Relaxed structures from a DFT study of the reaction O-SiH(NMe2)2* + H2O + H2O → O-SiH(NMe2)(OH)* + HNMe2 + H2O (co-reactant's ligand exchange; following O-H* + SiH(NMe2)3 → O-SiH(NMe2)2* + HNMe2; the grafted Si is bonded to one O of the surface) on α-cristobalite SiO2(101) with 4.9 single silanols per nm²

They can include metastable forms and reference structures, such as a clean host or a free molecule. Learned potentials proposed many of the starting structures, and made any amorphous part.

A slab (C2H23NO65Si33), relaxed in r2SCAN+rVV10 with the first 40 atoms held:
124
Lattice="12.8567 0 0 -2.0524 12.6918 0 0 0 27.5" pbc="T T F"
H 7.08 2.814 6
H 3.353 5.987 6
H -0.375 9.16 6
H 8.755 12.333 6
H 1.73 0.184 6.474
H 10.859 3.357 6.474
H 7.132 6.53 6.474
H 3.405 9.703 6.474
O 5.86 1.102 7.332
O 2.133 4.275 7.332
O 11.262 7.448 7.332
O 7.535 10.621 7.332
Si 6.589 2.542 7.355
Si 2.862 5.715 7.355
Si -0.866 8.888 7.355
Si 8.264 12.061 7.355
Si 2.254 0.295 7.843
O 9.267 0.518 7.773
Si 11.383 3.467 7.843
O 5.539 3.691 7.773
Si 7.656 6.64 7.843
O 1.812 6.864 7.773
Si 3.929 9.813 7.843
O 10.941 10.037 7.773
O 0 2.816 7.898
O 9.129 5.989 7.898
O 5.402 9.162 7.898
O 1.675 12.335 7.898
Si 5.232 0.017 8.345
O 2.383 1.84 8.29
Si 1.505 3.19 8.345
O 11.512 5.013 8.29
Si 10.634 6.363 8.345
O 7.785 8.186 8.29
Si 6.907 9.536 8.345
O 4.058 11.358 8.29
O 7.806 2.577 8.414
O 4.078 5.75 8.414
O 0.351 8.923 8.414
O 9.481 12.096 8.414
Si 9.107 1.721 8.847
O 10.407 2.679 8.862
Si 5.376 4.886 8.851
O 6.676 5.847 8.866
Si 1.653 8.069 8.865
O 2.958 9.019 8.861
Si 10.776 11.238 8.851
O -0.774 12.189 8.865
O 5.283 0.642 9.829
O 1.519 3.844 9.816
O 10.66 7.006 9.822
O 6.894 10.171 9.83
O 8.932 1.148 10.345
O 5.179 4.255 10.327
O 10.533 10.673 10.344
O 1.489 7.559 10.395
O 0.063 2.183 11.235
O 9.138 5.389 11.224
O 1.761 11.662 11.223
Si 4.588 0.389 11.258
Si 0.848 3.601 11.256
Si 9.964 6.782 11.254
O 5.455 8.551 11.315
Si 6.245 9.967 11.29
O 3.555 1.603 11.536
O -0.163 4.814 11.594
O 8.968 8.01 11.573
O 5.248 11.187 11.64
Si 9.4 1.403 11.873
Si 5.637 4.475 11.864
Si 11.042 10.879 11.868
Si 1.909 7.769 11.953
O -0.346 10.252 12.033
O 7.12 3.904 12.14
O 10.858 0.779 12.159
O 9.533 2.977 12.21
O 5.727 6.055 12.164
O 3.381 7.162 12.242
O -1.687 12.444 12.247
O 5.716 0.421 12.422
Si 12.411 1.14 12.376
O 2.021 3.613 12.369
Si 8.66 4.325 12.356
O 11.11 6.774 12.395
Si 4.954 7.446 12.391
O 1.998 9.319 12.402
O 7.427 9.992 12.392
Si 1.161 10.706 12.401
Si 3.316 2.699 12.704
Si -0.412 5.928 12.746
Si 8.736 9.115 12.736
O 8.318 0.673 12.82
O 4.597 3.686 12.826
O 0.843 6.939 12.848
O 10.013 10.098 12.848
Si 5.034 12.323 12.778
O -0.194 1.824 13.836
O 8.887 4.998 13.826
O 1.175 11.557 13.773
O 5.307 7.964 13.901
H 3.085 0.938 14.033
H 0.725 1.803 14.142
O 2.943 1.899 14.076
H 6.249 8.062 14.118
O 8.355 8.358 14.132
H 9.794 4.957 14.159
O -0.761 5.188 14.156
O 4.91 11.652 14.229
H -0.392 4.31 14.3
H 8.766 7.503 14.302
H 1.871 11.601 14.505
H 4.232 8.862 14.884
H 5.667 1.096 15.326
O 3.656 9.51 15.332
Si 4.217 11.005 15.548
N 2.788 11.931 15.902
C 5.082 0.668 16.141
H 4.134 1.204 16.188
H 5.222 11.097 16.63
H 1.727 10.312 16.727
C 1.889 11.37 16.92
H 0.926 11.885 16.874
H 5.618 0.836 17.084
H 2.292 11.491 17.933

A slab (C2H23NO65Si33), relaxed in r2SCAN+rVV10 with the first 40 atoms held:
124
Lattice="12.8567 0 0 -2.0524 12.6918 0 0 0 27.5" pbc="T T F"
H 7.08 2.814 6
H 3.353 5.987 6
H -0.375 9.16 6
H 8.755 12.333 6
H 1.73 0.184 6.474
H 10.859 3.357 6.474
H 7.132 6.53 6.474
H 3.405 9.703 6.474
O 5.86 1.102 7.332
O 2.133 4.275 7.332
O 11.262 7.448 7.332
O 7.535 10.621 7.332
Si 6.589 2.542 7.355
Si 2.862 5.715 7.355
Si -0.866 8.888 7.355
Si 8.264 12.061 7.355
Si 2.254 0.294 7.843
O 9.266 0.518 7.774
Si 11.383 3.467 7.843
O 5.539 3.691 7.774
Si 7.656 6.64 7.843
O 1.812 6.864 7.774
Si 3.929 9.813 7.843
O 10.942 10.037 7.774
O 0 2.816 7.898
O 9.129 5.989 7.898
O 5.402 9.162 7.898
O 1.675 12.335 7.898
Si 5.232 0.017 8.345
O 2.383 1.84 8.29
Si 1.505 3.19 8.345
O 11.512 5.013 8.29
Si 10.634 6.363 8.345
O 7.785 8.186 8.29
Si 6.907 9.536 8.345
O 4.058 11.358 8.29
O 7.806 2.577 8.414
O 4.078 5.75 8.414
O 0.351 8.923 8.414
O 9.48 12.096 8.414
Si 9.11 1.722 8.845
O 10.408 2.68 8.862
Si 5.378 4.892 8.856
O 6.679 5.849 8.863
Si 1.648 8.066 8.853
O 2.955 9.016 8.866
Si 10.774 11.237 8.85
O -0.774 12.186 8.866
O 5.276 0.624 9.84
O 1.545 3.824 9.829
O 10.67 7.016 9.817
O 6.905 10.155 9.836
O 8.946 1.145 10.34
O 10.514 10.668 10.337
O 5.197 4.328 10.361
O 1.436 7.497 10.351
O 0.13 2.123 11.233
O 9.176 5.368 11.201
Si 4.616 0.37 11.289
Si 0.894 3.55 11.275
Si 9.99 6.766 11.251
O 5.478 8.538 11.346
Si 6.279 9.948 11.306
O 1.765 11.656 11.262
O 3.605 1.591 11.603
O -0.141 4.741 11.619
O 8.985 7.975 11.598
O 5.294 11.178 11.654
Si 9.444 1.401 11.858
Si 5.674 4.524 11.898
Si 1.912 7.678 11.886
O -0.33 10.181 11.943
Si 11.06 10.833 11.851
O 10.898 0.76 12.127
O 7.154 3.925 12.138
O 3.385 7.055 12.092
O 9.574 2.973 12.201
Si 8.701 4.321 12.348
O 5.769 6.089 12.296
O 2.036 9.231 12.313
O -1.647 12.39 12.26
O 5.759 0.391 12.437
Si 12.455 1.09 12.372
O 2.051 3.563 12.407
O 11.148 6.74 12.38
Si 4.912 7.452 12.408
O 7.465 9.968 12.402
Si 1.174 10.603 12.351
Si -0.392 5.876 12.747
O 8.362 0.689 12.813
Si 3.378 2.702 12.758
O 4.639 3.715 12.843
O 0.876 6.874 12.837
Si 8.764 9.081 12.763
O 10.051 10.056 12.85
Si 5.095 12.321 12.784
O -0.169 1.771 13.835
O 8.938 4.998 13.813
O 1.239 11.286 13.816
O 4.989 8.073 13.921
H 9.848 4.962 14.141
H 0.73 1.704 14.183
O 3.066 1.962 14.176
O -0.757 5.165 14.168
O 8.413 8.348 14.172
O 5.046 11.662 14.245
H 3.469 1.094 14.318
H -0.38 4.294 14.335
H 8.74 7.451 14.302
H 5.878 8.227 14.268
H 1.828 10.827 14.449
H 3.565 9.261 14.914
O 3.174 10.053 15.314
H 6.749 1.331 15.422
Si 4.241 11.274 15.598
H 5.19 1.998 15.912
C 5.941 1.237 16.149
N 3.292 12.6 16.091
H 5.27 10.804 16.55
H 3.456 0.472 16.816
H 1.766 11.439 16.955
C 2.194 12.438 17.033
H 6.346 1.463 17.144
H 2.514 12.598 18.072

A slab (C2H23NO65Si33), relaxed in r2SCAN+rVV10 with the first 40 atoms held:
124
Lattice="12.8567 0 0 -2.0524 12.6918 0 0 0 27.5" pbc="T T F"
H 7.08 2.814 6
H 3.353 5.987 6
H -0.375 9.16 6
H 8.755 12.333 6
H 1.73 0.184 6.474
H 10.859 3.357 6.474
H 7.132 6.53 6.474
H 3.405 9.703 6.474
O 5.86 1.102 7.332
O 2.133 4.275 7.332
O 11.262 7.448 7.332
O 7.535 10.621 7.332
Si 6.589 2.542 7.355
Si 2.862 5.715 7.355
Si -0.866 8.888 7.355
Si 8.264 12.061 7.355
Si 2.254 0.294 7.843
O 9.266 0.518 7.774
Si 11.383 3.467 7.843
O 5.539 3.691 7.774
Si 7.656 6.64 7.843
O 1.812 6.864 7.774
Si 3.929 9.813 7.843
O 10.942 10.037 7.774
O 0 2.816 7.898
O 9.129 5.989 7.898
O 5.402 9.162 7.898
O 1.675 12.335 7.898
Si 5.232 0.017 8.345
O 2.383 1.84 8.29
Si 1.505 3.19 8.345
O 11.512 5.013 8.29
Si 10.634 6.363 8.345
O 7.785 8.186 8.29
Si 6.907 9.536 8.345
O 4.058 11.358 8.29
O 7.806 2.577 8.414
O 4.078 5.75 8.414
O 0.351 8.923 8.414
O 9.48 12.096 8.414
Si 5.373 4.887 8.848
Si 10.774 11.239 8.847
Si 9.105 1.721 8.851
O 10.407 2.676 8.864
O 6.677 5.843 8.867
Si 1.657 8.067 8.861
O 2.955 9.025 8.861
O -0.775 12.187 8.866
O 5.3 0.654 9.823
O 1.512 3.832 9.825
O 10.662 6.99 9.832
O 6.915 10.166 9.831
O 5.137 4.269 10.321
O 10.517 10.667 10.336
O 8.917 1.156 10.351
O 1.532 7.524 10.381
O 1.757 11.678 11.176
Si 4.61 0.389 11.251
O 0.079 2.191 11.282
Si 0.876 3.602 11.289
O 9.181 5.354 11.267
Si 10.013 6.742 11.282
O 5.517 8.498 11.306
Si 6.281 9.925 11.29
O 3.589 1.599 11.56
O -0.119 4.821 11.648
O 8.994 7.958 11.619
O 5.266 11.122 11.655
Si 5.658 4.447 11.84
Si 11.068 10.882 11.84
Si 9.407 1.366 11.879
Si 1.97 7.767 11.928
O 7.136 3.826 12.002
O -0.329 10.229 11.966
O 10.869 0.728 12.103
O 5.784 6.018 12.189
O -1.653 12.441 12.222
O 9.532 2.927 12.278
O 3.439 7.174 12.262
O 2.04 9.334 12.313
Si 1.172 10.698 12.335
O 5.741 0.371 12.413
Si 12.409 1.118 12.381
O 2.065 3.593 12.383
Si 8.649 4.272 12.354
O 11.161 6.744 12.415
Si 5.02 7.419 12.414
O 7.47 9.944 12.39
Si 3.36 2.691 12.734
Si 8.802 9.104 12.735
O 8.346 0.604 12.828
O 4.642 3.678 12.838
Si -0.331 5.949 12.799
O 0.901 6.988 12.85
Si 5.052 12.271 12.78
O 10.06 10.103 12.851
O 1.185 11.522 13.725
O 12.558 1.729 13.876
O 8.824 4.869 13.855
O 5.432 7.953 13.906
H 8.682 5.808 14.006
H 3.129 0.939 14.067
O 3.044 1.904 14.123
H 6.388 7.986 14.057
O 8.537 8.307 14.149
H 0.594 1.922 14.188
O 4.91 11.603 14.24
O -0.442 5.306 14.277
H 3.414 9.511 14.343
H 11.736 4.641 14.422
H 1.826 11.422 14.5
H 8.858 8.714 14.957
Si 4.083 10.537 15.147
H 5.603 0.677 15.606
N 2.794 11.425 15.888
H 5.305 8.941 15.999
C 5.023 0.115 16.336
O 5.055 9.835 16.252
H 4.047 0.598 16.438
H 1.84 9.627 16.427
C 1.961 10.645 16.806
H 0.968 11.097 16.882
H 5.532 0.166 17.306
H 2.4 10.589 17.808
